Relaxed point defects in InGa2S4 (P1)

Each is one defect in a periodic cell, named by the atoms that it adds and removes. Nearby atoms may have rearranged, and its site needn't be the most stable one. Unless it was free, the lattice is the bulk crystal's, which may come from another functional.

Ga in place of one S atom (Ga17In8S31, charge -2, atomic moments summing to 0.6 μB), relaxed in r2SCAN+rVV10:
56
Lattice="6.2291 -4.2541 7.9716 -6.6334 -4.2291 8.3175 -4.0595 -8.2926 -8.115" pbc="T T T"
Ga -2.029 -10.085 -4.695
S -2.978 -7.977 -4.589
In -5.198 -8.546 -3.611
Ga -1.928 -6.82 -2.846
S -3.198 -4.977 -2.543
S -5.126 -9.592 -1.449
Ga -0.941 -9.892 -1.126
Ga -2.094 -3.539 -1.068
Ga -7.315 -9.81 -0.911
S -1.845 -7.818 -0.861
In -4.743 -6.994 0.056
S -1.184 -11.067 0.769
S -2.241 -4.674 0.875
S -7.614 -10.991 0.96
S 1.942 -9.286 1.743
S 0.904 -2.873 1.788
S -4.497 -9.288 1.935
Ga -0.209 -9.728 2.242
Ga 2.015 -5.342 2.27
Ga -1.218 -3.491 2.433
Ga -6.667 -9.676 2.483
S -1.358 -7.764 2.596
Ga 2.705 -7.865 3.427
Ga -3.384 -8.161 3.513
S -3.197 -12.263 3.579
S -4.317 -6.043 3.609
In 0.325 -6.696 4.268
S -0.078 -10.57 4.449
In -6.595 -6.536 4.545
S -1.104 -4.417 4.524
In -5.432 -12.808 4.563
Ga 3.08 -4.988 4.622
S -6.488 -10.55 4.657
Ga -2.139 -11.072 5.282
Ga -3.198 -4.852 5.276
S 2.001 -2.853 5.396
S -3.408 -9.168 5.582
S -4.371 -2.852 5.579
S -0.107 -7.589 6.591
S -5.358 -13.946 6.678
S -6.514 -7.53 6.75
S 3.201 -5.735 6.867
Ga -2.259 -7.736 7.116
S -2.094 -12.041 7.268
S -3.336 -5.764 7.29
In 0.407 -5.027 7.848
In -6.503 -4.873 8.087
In -5.099 -11.357 8.164
S -2.44 -8.895 9.091
S 0.781 -7.172 9.904
Ga -1.324 -7.641 10.581
S 3.927 -5.679 10.622
S -1.623 -11.985 10.783
S -2.523 -5.636 10.787
Ga 1.836 -6.066 11.519
S -1.233 -8.47 12.706

S in place of one In atom (Ga16In7S33, charge +1), loosely relaxed in r2SCAN+rVV10:
56
Lattice="6.2291 -4.2541 7.9716 -6.6334 -4.2291 8.3175 -4.0595 -8.2926 -8.115" pbc="T T T"
S -2.981 -8 -4.621
In -5.209 -8.511 -3.641
Ga -1.91 -6.814 -2.928
S -2.065 -11.154 -2.681
S -3.125 -4.868 -2.64
S -5.183 -9.581 -1.499
Ga -0.927 -9.798 -1.09
Ga -7.378 -9.771 -0.984
Ga -1.961 -3.537 -1.031
S -1.894 -7.749 -0.92
In -4.817 -7.02 -0.055
S -1.195 -10.927 0.818
S -7.632 -10.946 0.901
S -2.256 -4.692 0.875
S 2.019 -9.214 1.686
S -4.403 -9.225 1.821
S 0.939 -2.956 1.769
Ga -0.111 -9.673 2.268
Ga -1.182 -3.447 2.349
Ga -6.558 -9.701 2.386
S -1.211 -7.634 2.667
Ga -2.171 -14.269 3.309
Ga 3.112 -8.111 3.278
S -3.231 -12.248 3.41
Ga -3.353 -8.062 3.4
Ga 1.991 -1.839 3.385
S -4.318 -5.951 3.527
S 2.183 -5.978 3.473
In -5.426 -12.827 4.495
S -0.06 -10.499 4.458
In -0.024 -6.411 4.465
S -6.463 -10.549 4.564
In -6.511 -6.569 4.583
S -1.139 -4.214 4.57
Ga -2.16 -11.082 5.149
Ga -3.256 -4.791 5.225
Ga 3.235 -4.795 5.191
S -3.391 -9.13 5.439
S -5.37 -13.838 6.666
S -0.111 -7.562 6.741
S -6.404 -7.563 6.758
S -2.188 -12.02 7.144
Ga -2.485 -7.798 7.135
S 3.284 -5.778 7.15
S -3.303 -5.724 7.23
In -5.133 -11.214 8.096
In -6.274 -4.895 8.211
S -0.023 -6.119 8.279
S -2.499 -9.032 8.987
S 0.661 -7.316 9.86
Ga -1.6 -7.739 10.531
S 3.942 -5.631 10.54
S -1.45 -11.922 10.676
S -2.565 -5.669 10.743
S -1.318 -8.526 12.67
S 1.776 -7.078 13.425

S in place of one In atom (Ga16In7S33, charge +3), loosely relaxed in r2SCAN+rVV10:
56
Lattice="6.2291 -4.2541 7.9716 -6.6334 -4.2291 8.3175 -4.0595 -8.2926 -8.115" pbc="T T T"
S -2.974 -7.974 -4.666
In -5.202 -8.443 -3.735
Ga -2.01 -6.732 -2.996
S -2.012 -11.109 -2.725
S -5.229 -9.798 -1.671
Ga -0.646 -9.849 -1.303
S -1.697 -7.751 -0.98
Ga -2.028 -3.513 -1.025
Ga -7.474 -9.76 -0.938
In -3.488 -9.187 -0.037
S -1.43 -10.709 0.675
S -7.563 -11.017 0.894
S -2.33 -4.682 0.862
S 1.919 -9.238 1.645
S 0.925 -2.976 1.738
S -4.527 -9.257 2.157
Ga -0.205 -9.584 2.283
Ga -1.207 -3.455 2.307
Ga -6.825 -9.666 2.453
S -1.263 -7.564 2.689
Ga -2.182 -14.243 3.285
Ga 2.976 -8.127 3.291
Ga 1.986 -1.831 3.316
S -3.204 -12.202 3.424
S 2.127 -5.968 3.429
S -4.381 -5.91 3.547
Ga -3.335 -7.929 3.563
In -5.434 -12.757 4.416
S -0.093 -10.484 4.427
In -0.02 -6.393 4.537
S -1.177 -4.23 4.527
S -6.531 -10.5 4.602
In -6.574 -6.563 4.594
Ga 3.218 -4.827 5.148
Ga -2.176 -11.048 5.181
Ga -3.289 -4.76 5.238
S -2.282 -15.315 5.312
S 2.984 -9.119 5.357
S -3.414 -9.102 5.517
S -5.149 -13.758 6.599
S -6.468 -7.588 6.75
S -0.115 -7.553 6.795
S 3.18 -5.767 7.119
S -2.076 -11.952 7.193
Ga -2.482 -7.757 7.193
S -3.337 -5.693 7.242
In -4.97 -11.065 8.159
In -6.24 -4.961 8.171
S -0.044 -6.098 8.304
S -2.523 -8.985 9.039
S 0.643 -7.297 9.864
S 3.93 -5.601 10.513
Ga -1.598 -7.709 10.575
S -1.593 -11.888 10.681
S -2.576 -5.631 10.713
S -1.328 -8.508 12.706

S in place of one In atom (Ga16In7S33, charge -1), loosely relaxed in r2SCAN+rVV10:
56
Lattice="6.2291 -4.2541 7.9716 -6.6334 -4.2291 8.3175 -4.0595 -8.2926 -8.115" pbc="T T T"
S -2.988 -8.055 -4.618
In -5.221 -8.607 -3.638
Ga -1.937 -6.851 -2.939
S -3.169 -4.914 -2.659
S -8.486 -11.118 -2.535
S -5.144 -9.59 -1.455
Ga -0.926 -9.837 -1.133
Ga -1.991 -3.579 -1.068
Ga -7.336 -9.828 -0.932
S -1.909 -7.795 -0.935
In -4.813 -7.011 0.01
S -1.139 -11.004 0.764
S -2.219 -4.766 0.82
S -7.616 -10.968 0.971
S 2.027 -9.237 1.686
S 0.893 -2.963 1.755
S -4.415 -9.257 1.881
Ga -0.115 -9.728 2.245
Ga -1.242 -3.485 2.339
Ga -6.569 -9.7 2.444
S -1.241 -7.712 2.581
Ga 3.1 -8.109 3.281
Ga 2.034 -1.886 3.341
S -3.199 -12.274 3.462
Ga -3.336 -8.12 3.473
S 2.14 -6.011 3.46
S -4.25 -6.013 3.564
In -5.426 -12.822 4.441
S -0.041 -10.564 4.432
In -0.105 -6.519 4.448
S -1.153 -4.239 4.511
S -6.475 -10.549 4.617
In -6.468 -6.505 4.6
Ga -2.133 -11.127 5.18
Ga 3.192 -4.845 5.185
Ga -3.227 -4.781 5.296
S 1.982 -2.881 5.401
S -3.262 -9.141 5.517
S -5.371 -13.816 6.632
S -6.443 -7.598 6.735
S -0.113 -6.98 6.883
S 3.263 -5.831 7.148
S -2.11 -12.042 7.194
Ga -2.338 -7.679 7.198
S -3.596 -5.829 7.195
S -0.191 -5.085 7.544
In -5.02 -11.225 8.087
In -6.427 -4.925 8.205
S -2.454 -8.949 9.029
S 0.793 -7.458 10.023
Ga -1.368 -7.685 10.508
S 3.88 -5.687 10.591
S -1.443 -11.919 10.719
S -2.543 -5.673 10.718
Ga 1.779 -6.113 11.453
S -1.363 -8.533 12.696

S in place of one In atom (Ga16In7S33, charge -3), loosely relaxed in r2SCAN+rVV10:
56
Lattice="6.2291 -4.2541 7.9716 -6.6334 -4.2291 8.3175 -4.0595 -8.2926 -8.115" pbc="T T T"
S -3.016 -8.071 -4.702
In -5.288 -8.598 -3.768
Ga -1.96 -6.854 -3.03
S -5.146 -9.594 -1.592
Ga -0.908 -9.841 -1.195
Ga -2.063 -3.621 -1.109
Ga -7.317 -9.843 -1.02
S -1.9 -7.795 -1.027
In -4.828 -7.008 -0.093
S -4.417 -12.294 0.278
S -1.047 -10.973 0.706
S -2.303 -4.743 0.79
S -7.713 -10.887 0.917
S 2.02 -9.251 1.646
S 0.849 -2.987 1.71
S -4.425 -9.218 1.814
Ga -0.195 -9.545 2.179
Ga -6.564 -9.662 2.36
Ga -1.256 -3.587 2.406
S -1.175 -7.61 2.656
Ga 2.992 -7.996 3.222
Ga 1.971 -1.917 3.313
S -3.159 -12.296 3.448
Ga -3.211 -8.109 3.363
S 1.96 -6.045 3.422
S -4.266 -6.038 3.563
In -5.426 -12.804 4.326
S -0.058 -10.599 4.312
S -1.053 -4.462 4.44
S -6.501 -10.558 4.517
In -6.49 -6.521 4.51
Ga 3.069 -4.9 4.951
Ga -2.116 -11.1 5.15
S 3.057 -9.174 5.235
Ga -3.076 -4.839 5.214
S -3.394 -9.209 5.419
S 1.959 -2.894 5.366
S -4.408 -2.902 5.524
S -0.111 -7.867 6.332
S -5.361 -13.813 6.515
S -6.518 -7.566 6.685
Ga -2.22 -7.868 7.02
S 3.177 -5.811 7.03
S -3.378 -5.905 7.139
S -2.064 -12.044 7.156
In 0.561 -5.973 7.657
In -4.985 -11.283 8.111
In -6.043 -5.034 8.133
S -2.608 -8.945 8.979
S 0.716 -7.452 9.974
Ga -1.504 -7.731 10.456
S 3.837 -5.758 10.488
S -1.483 -11.916 10.668
S -2.617 -5.692 10.665
Ga 1.789 -6.13 11.448
S -1.405 -8.544 12.647

S in place of one In atom (Ga16In7S33, charge -5), relaxed in r2SCAN+rVV10:
56
Lattice="6.2291 -4.2541 7.9716 -6.6334 -4.2291 8.3175 -4.0595 -8.2926 -8.115" pbc="T T T"
S -2.765 -7.589 -4.891
Ga -2.699 -9.917 -4.531
In -4.954 -9.078 -3.577
Ga -1.93 -6.785 -3.014
S -5.254 -9.479 -1.151
Ga -0.952 -9.836 -1.137
Ga -2.028 -3.637 -1.066
S -2.024 -7.821 -1.041
Ga -7.443 -9.77 -0.907
In -4.94 -6.978 0.174
S -1.151 -10.97 0.772
S -2.351 -4.751 0.848
S -7.667 -11.041 0.888
S 1.982 -9.259 1.679
S 0.877 -2.925 1.803
S -4.578 -9.086 2.127
Ga -0.138 -9.722 2.342
Ga -1.286 -3.429 2.272
Ga -6.781 -9.672 2.424
S -1.318 -7.829 2.581
Ga 3.167 -8.073 3.178
S 2.178 -5.99 3.414
S -4.077 -5.748 3.364
S -3.278 -12.281 3.491
Ga -4.387 -7.869 4.013
In -0.125 -6.567 4.234
In -5.571 -12.836 4.397
S 0.043 -10.879 4.371
S -1.05 -4.226 4.474
S -6.426 -10.496 4.622
Ga 3.416 -4.772 5
Ga -2.072 -11.105 5.104
Ga -3.194 -4.787 5.147
S 3.077 -9.09 5.267
S -5.957 -7.007 5.445
S 2.063 -2.939 5.447
S -4.398 -2.816 5.531
S -3.228 -9.151 5.56
S 0.069 -7.538 6.466
S -5.399 -13.765 6.632
S 3.447 -5.768 7.018
S -2.241 -12.005 7.132
S -6.435 -8.177 7.074
Ga -2.105 -7.775 7.064
S -3.001 -5.681 7.198
In -5.924 -5.238 7.876
In 0.369 -4.982 7.892
In -5.052 -11.31 8.167
S -2.458 -8.864 8.96
S 0.59 -7.129 9.825
Ga -1.556 -7.573 10.542
S 3.771 -5.702 10.525
S -1.503 -11.909 10.58
S -2.775 -5.652 10.774
Ga 1.736 -6.094 11.42
S -1.228 -8.538 12.519

S in place of one In atom (Ga16In7S33, charge +2, atomic moments summing to 0.7 μB), loosely relaxed in r2SCAN+rVV10:
56
Lattice="6.2291 -4.2541 7.9716 -6.6334 -4.2291 8.3175 -4.0595 -8.2926 -8.115" pbc="T T T"
S -3.006 -8.015 -4.653
In -5.235 -8.48 -3.715
Ga -2.023 -6.769 -2.996
S -5.252 -9.838 -1.652
Ga -0.661 -9.884 -1.311
Ga -2.023 -3.538 -1.053
S -1.728 -7.807 -0.993
Ga -7.491 -9.745 -0.905
In -3.483 -9.301 -0.02
S -1.436 -10.779 0.666
S -2.331 -4.702 0.834
S -7.575 -11.019 0.914
S 1.889 -9.249 1.648
S 0.902 -2.999 1.732
S -4.597 -9.123 2.119
Ga -0.235 -9.616 2.283
Ga -1.243 -3.461 2.292
Ga -6.829 -9.688 2.482
S -1.315 -7.601 2.575
Ga 2.955 -8.151 3.295
Ga 1.969 -1.867 3.32
Ga -2.199 -14.23 3.354
S 2.105 -5.999 3.401
S -3.205 -12.168 3.47
Ga -3.332 -7.926 3.579
S -4.363 -5.88 3.565
In -5.436 -12.779 4.413
S -0.104 -10.516 4.421
In -0.087 -6.451 4.482
S -1.184 -4.238 4.488
S -6.538 -10.525 4.622
In -6.56 -6.553 4.57
Ga 3.201 -4.866 5.114
Ga -2.197 -11.003 5.217
Ga -3.271 -4.741 5.273
S -2.285 -15.307 5.371
S 2.975 -9.152 5.357
S 2.027 -2.857 5.39
S -3.396 -9.057 5.54
S -5.168 -13.772 6.601
S -0.032 -7.657 6.568
S -6.461 -7.628 6.707
S 3.248 -5.771 7.099
S -2.073 -11.929 7.226
Ga -2.229 -7.669 7.15
S -3.328 -5.709 7.248
In -6.208 -5.023 8.135
In -4.937 -10.983 8.195
S 0.068 -5.655 8.601
S -2.467 -8.933 8.986
S 0.641 -7.112 9.889
Ga -1.558 -7.688 10.549
S 3.907 -5.615 10.526
S -1.613 -11.912 10.694
S -2.606 -5.636 10.725
S -1.343 -8.517 12.68

S in place of one In atom (Ga16In7S33, charge -2, atomic moments summing to 0.6 μB), loosely relaxed in r2SCAN+rVV10:
56
Lattice="6.2291 -4.2541 7.9716 -6.6334 -4.2291 8.3175 -4.0595 -8.2926 -8.115" pbc="T T T"
S -3.022 -8.06 -4.695
In -5.282 -8.615 -3.766
Ga -1.966 -6.852 -3.012
S -3.157 -4.903 -2.725
S -5.175 -9.502 -1.544
Ga -0.95 -9.841 -1.178
Ga -2.006 -3.627 -1.12
Ga -7.349 -9.798 -1.005
S -1.931 -7.795 -1.012
In -4.877 -6.934 -0.055
S -1.147 -10.984 0.717
S -2.294 -4.733 0.775
S -7.688 -10.895 0.918
S 1.98 -9.271 1.654
S 0.869 -2.958 1.68
S -4.434 -9.232 1.812
Ga -0.235 -9.569 2.192
Ga -6.566 -9.666 2.386
Ga -1.234 -3.568 2.367
S -1.177 -7.61 2.649
Ga 2.968 -8.01 3.22
Ga -3.211 -8.109 3.348
Ga 1.949 -1.906 3.319
S -3.216 -12.321 3.445
S 1.953 -6.047 3.424
S -4.246 -6.03 3.603
S -0.092 -10.632 4.309
In -5.45 -12.825 4.421
S -1.007 -4.406 4.407
S -6.503 -10.562 4.544
In -6.503 -6.519 4.483
Ga 3.073 -4.88 4.92
Ga -2.158 -11.087 5.134
Ga -3.017 -4.802 5.185
S -3.398 -9.169 5.425
S 1.946 -2.899 5.366
S -4.39 -2.903 5.531
S -0.036 -7.979 6.296
S -5.388 -13.834 6.596
S -6.467 -7.522 6.679
Ga -2.136 -7.902 7.003
S 3.219 -5.788 7.031
S -2.159 -12.041 7.131
S -3.084 -5.795 7.2
In 0.741 -6.147 7.632
S -0.659 -4.276 8.114
In -5.094 -11.253 8.174
In -5.958 -4.97 8.15
S -2.579 -8.938 8.965
S 0.732 -7.433 9.965
Ga -1.509 -7.715 10.45
S 3.838 -5.744 10.482
S -1.503 -11.929 10.658
S -2.618 -5.687 10.721
Ga 1.807 -6.123 11.464
S -1.394 -8.532 12.636

S in place of one Ga atom (Ga15In8S33, charge +1), loosely relaxed in r2SCAN+rVV10:
56
Lattice="6.2291 -4.2541 7.9716 -6.6334 -4.2291 8.3175 -4.0595 -8.2926 -8.115" pbc="T T T"
S -2.974 -8.207 -4.656
In -5.221 -8.562 -3.643
Ga -1.978 -6.941 -2.954
S -3.373 -5.241 -2.701
S -5.145 -9.636 -1.496
Ga -0.946 -9.874 -1.118
S -1.77 -3.137 -1.088
Ga -7.332 -9.845 -0.984
S -1.921 -7.866 -0.933
In -4.858 -7.05 -0.075
S -2.152 -4.369 0.498
S -1.161 -11.064 0.771
S -7.56 -11.023 0.926
S 1.944 -9.246 1.633
S -4.434 -9.337 1.838
S 0.989 -3.251 1.783
Ga -0.187 -9.744 2.263
Ga -1.142 -3.374 2.352
Ga -6.556 -9.768 2.481
S -1.291 -7.706 2.515
Ga 2.01 -2.016 3.297
Ga 3.057 -8.363 3.391
Ga -3.371 -8.184 3.416
S -3.224 -12.344 3.486
S -4.316 -6.062 3.524
S 2.21 -6.18 3.559
S -0.124 -10.589 4.42
In -0.094 -6.602 4.398
In -5.447 -12.915 4.452
S -1.199 -4.355 4.458
S -6.493 -10.651 4.631
In -6.486 -6.589 4.615
Ga 3.246 -4.839 5.113
Ga -2.199 -11.145 5.182
Ga -3.272 -4.889 5.255
S 1.983 -2.956 5.415
S -3.376 -9.18 5.479
S -4.448 -2.919 5.575
S -0.026 -7.544 6.597
S -5.387 -13.879 6.654
Ga -2.217 -7.851 7.087
S -6.335 -7.026 7.054
S -2.145 -12.097 7.184
S -3.402 -5.928 7.198
S 3.533 -5.538 7.288
In -5.045 -11.185 8.098
In 0.117 -4.945 8.118
In -4.183 -16.19 8.484
S -2.428 -9.058 8.964
S 0.736 -7.273 9.864
Ga -1.407 -7.78 10.444
S 3.867 -5.699 10.609
S -2.557 -5.763 10.711
S -1.5 -12.052 10.82
Ga 1.773 -6.163 11.494
S -1.315 -8.573 12.627

S in place of one Ga atom (Ga15In8S33, charge -1), loosely relaxed in r2SCAN+rVV10:
56
Lattice="6.2291 -4.2541 7.9716 -6.6334 -4.2291 8.3175 -4.0595 -8.2926 -8.115" pbc="T T T"
S -3.006 -8.032 -4.605
In -5.22 -8.578 -3.586
Ga -1.888 -6.956 -2.88
S -1.99 -11.114 -2.697
S -3.321 -5.259 -2.325
S -5.179 -9.582 -1.423
Ga -0.756 -9.827 -1.102
Ga -7.365 -9.877 -0.963
Ga -2.095 -3.651 -1.048
S -1.86 -7.896 -0.889
In -5.379 -6.874 0.281
S -0.772 -11.085 0.765
S -7.595 -11.039 0.924
S -2.276 -4.696 0.921
S 0.852 -2.788 1.677
S -4.335 -9.363 1.841
S 2.177 -9.11 2.244
Ga -0.078 -9.713 2.347
Ga -6.538 -9.701 2.37
Ga -1.215 -3.41 2.365
S -1.234 -7.72 2.543
S 1.966 -5.536 3.105
Ga 1.996 -1.839 3.346
Ga -3.339 -8.149 3.407
S -3.196 -12.274 3.47
S -4.297 -6.055 3.584
S 2.478 -8.085 3.985
In 0.045 -6.508 4.316
In -6.632 -6.68 4.412
In -5.409 -12.784 4.51
S -0.072 -10.573 4.504
S -1.156 -4.261 4.525
S -6.508 -10.545 4.579
Ga 3.131 -4.816 4.901
Ga -2.174 -11.098 5.183
Ga -3.24 -4.832 5.237
S -3.383 -9.155 5.481
S -4.464 -2.887 5.543
S -0.078 -7.496 6.525
S -5.219 -13.795 6.675
S -6.573 -7.603 6.65
S 3.041 -5.902 6.858
Ga -2.249 -7.758 7.029
S -2.137 -12.073 7.169
S -3.299 -5.771 7.243
In 0.273 -4.955 7.957
In -6.268 -4.907 8.026
In -4.773 -11.051 8.41
S -2.398 -8.941 8.929
S 0.722 -7.221 9.877
S -1.29 -11.932 10.388
Ga -1.409 -7.691 10.483
S 3.872 -5.652 10.622
S -2.536 -5.672 10.778
Ga 1.794 -6.102 11.478
S -1.335 -8.594 12.612

S in place of one Ga atom (Ga15In8S33, charge -3), relaxed in r2SCAN+rVV10:
56
Lattice="6.2291 -4.2541 7.9716 -6.6334 -4.2291 8.3175 -4.0595 -8.2926 -8.115" pbc="T T T"
Ga -2.067 -10.066 -4.766
S -2.961 -7.949 -4.49
In -5.207 -8.519 -3.592
Ga -1.961 -6.722 -2.746
S -3.241 -4.999 -2.131
S -5.161 -9.444 -1.387
Ga -0.986 -9.871 -1.158
Ga -7.346 -9.754 -0.898
Ga -1.994 -3.531 -0.945
S -1.795 -7.81 -0.805
In -4.883 -6.763 0.269
S -1.497 -11.119 0.638
S -7.511 -10.917 1
S -2.157 -4.638 1.001
S 1.632 -9.441 1.317
S 0.836 -2.715 1.714
S -4.307 -9.272 1.976
Ga -0.449 -9.86 2.093
Ga -6.534 -9.514 2.452
S -1.179 -7.728 2.631
Ga -1.139 -3.46 2.555
S 2.081 -5.611 3.238
S 2.357 -9.12 3.256
S -3.289 -12.29 3.519
Ga -3.271 -8.04 3.514
S -4.248 -5.963 3.667
S -0.209 -10.609 4.33
In 0.793 -7.41 4.252
In -6.602 -6.555 4.449
In -5.544 -12.723 4.484
S -0.985 -4.456 4.565
S -6.536 -10.448 4.654
Ga 3.156 -4.826 4.986
Ga -2.237 -11.095 5.207
Ga -3.056 -4.772 5.279
S 1.968 -2.829 5.361
S -3.36 -9.099 5.549
S -4.361 -2.853 5.607
S -5.426 -13.853 6.595
S 0.076 -7.643 6.574
S -6.472 -7.474 6.691
S 3.239 -5.72 7.043
Ga -2.126 -7.758 7.057
S -2.248 -12.048 7.194
S -3.155 -5.748 7.276
In 0.253 -4.99 7.765
In -6.213 -4.874 8.046
In -5.261 -11.221 8.215
S -2.436 -8.876 8.973
S 0.733 -7.187 9.922
S -1.284 -11.776 10.439
Ga -1.407 -7.653 10.5
S 3.89 -5.671 10.685
S -2.569 -5.627 10.737
Ga 1.793 -6.077 11.537
S -1.32 -8.477 12.66

S in place of one Ga atom (Ga15In8S33, charge -2, atomic moments summing to 0.7 μB), relaxed in r2SCAN+rVV10:
56
Lattice="6.2291 -4.2541 7.9716 -6.6334 -4.2291 8.3175 -4.0595 -8.2926 -8.115" pbc="T T T"
Ga -2.037 -10.057 -4.769
S -2.956 -7.939 -4.515
In -5.185 -8.527 -3.572
S -2.036 -11.111 -2.747
Ga -1.934 -6.782 -2.744
S -3.298 -5.12 -2.151
S -5.12 -9.471 -1.384
Ga -0.858 -9.893 -1.162
Ga -2.061 -3.606 -0.985
Ga -7.301 -9.801 -0.922
S -1.689 -7.845 -0.803
In -5.505 -6.655 0.385
S -1.247 -11.173 0.644
S -7.556 -10.958 0.97
S -2.178 -4.675 0.988
S 1.715 -9.247 1.461
S 0.894 -2.777 1.727
S -4.344 -9.296 1.908
Ga -0.397 -9.816 2.133
Ga -6.533 -9.61 2.435
Ga -1.127 -3.47 2.496
S -1.283 -7.728 2.553
S 2.143 -5.6 3.2
S 2.311 -8.625 3.313
S -3.202 -12.29 3.499
Ga -3.354 -8.085 3.473
S -4.287 -5.993 3.661
S -0.12 -10.567 4.335
In 0.371 -6.914 4.257
In -5.45 -12.744 4.483
In -6.617 -6.598 4.481
S -6.511 -10.495 4.636
S -1.002 -4.474 4.556
Ga 3.178 -4.829 5
Ga -2.164 -11.083 5.19
Ga -3.1 -4.833 5.288
S -3.346 -9.126 5.527
S -4.339 -2.883 5.593
S -5.297 -13.851 6.613
S 0.037 -7.611 6.556
S -6.516 -7.553 6.704
S 3.202 -5.779 7.029
Ga -2.15 -7.772 7.073
S -2.153 -12.049 7.174
S -3.197 -5.781 7.293
In 0.298 -4.986 7.891
In -5.393 -11.136 8.079
In -6.245 -4.951 8.067
S -2.354 -8.937 8.979
S 0.761 -7.203 9.924
S -1.296 -11.853 10.467
Ga -1.38 -7.669 10.517
S 3.941 -5.689 10.684
S -2.524 -5.637 10.748
Ga 1.843 -6.098 11.529
S -1.299 -8.506 12.678
